Computed properties of Ti2RuCoSb2 (R3m)

This crystal was derived from Ti2FeCoSb2 (R3m; itself a constructed crystal) by replacing Fe by Ru.

Structure relaxed by r2SCAN in the program VASP. Also run on that structure: the hybrid HSE06 (VASP) and LDA (VASP). Relaxed separately: the machine-learned potential SevenNet-0.

Computing times, on virtual CPUs of a shared Intel Xeon server
Method | k-points | One run
r2SCAN (VASP) | 10×10×10 | not given
r2SCAN (GPAW) | 10×10×10 | 13 min on 8 CPUs
LDA (VASP) | 10×10×10 | not given
MS2 (VASP) | 10×10×10 | not given
HSE06 (VASP) | 8×8×8 | not given
SevenNet-0 | n/a | under 1 s on 1 CPU
PBEsol+DMFT (w2dynamics) | 10×10×10 | not given
One run is the wall time to compute the 6-atom cell from scratch, at fixed geometry with those k-points, plus any analysis of its bands, orbitals and charges, which differs between methods. HSE06 (VASP) takes its exact exchange from every second k-point along each axis. DMFT's k-points and times are for primitive cells, which can have fewer atoms, and one run covers its bands and all the iterations of its loop.

The properties listed below are for a state with no moment on Co. HSE06 tends to make a metal's bands too wide and its moments too large, so a GGA is often nearer to measurement. The density of states is a broadened average over interpolated bands, and can be 20% or more from the value at the Fermi level itself.

{"space_group": "R3m (No. 160, hexagonal axes)", "abc_angstrom": [4.206, 4.206, 21.113], "angles": [90, 90, 120], "sites": [["Ti", "3a", 0, 0, 0.9961], ["Ti", "3a", 0, 0, 0.5031], ["Ru", "3a", 0, 0, 0.126], ["Co", "3a", 0, 0, 0.6252], ["Sb", "3a", 0, 0, 0.2521], ["Sb", "3a", 0, 0, 0.7441]]}

Property | Method and value
Formation energy (eV/atom) | r2SCAN gives −0.591, SevenNet-0 gives −0.568
Volume per atom (Å³) | r2SCAN gives 17.97, SevenNet-0 gives 18.42
Bulk modulus (GPa) | SevenNet-0 gives 122
Density of states at E_F (states/eV per atom) | r2SCAN gives 0.85, HSE06 gives 0.54, LDA gives 0.95

It has no band gap in r2SCAN, and the states at the Fermi level are mainly Ti d and Ru d. It has none in HSE06 either. Dynamical mean-field theory (PBEsol+DMFT in w2dynamics; U = 7.3 eV and J = 0.88 eV on Co d; U = 4.7 eV and J = 0.62 eV on Ru d; U = 3.7 eV and J = 0.57 eV on Ti d; a static U of 2 eV on Sb p) describes the paramagnet at 600 K. Such results depend on U and J, and some true Mott insulators stay metals. The paramagnet is a Fermi liquid. It has a mass enhancement of 1.2 and no large unscreened d moment.

At 0 K, SevenNet-0 finds no imaginary vibration in a supercell of 24 atoms.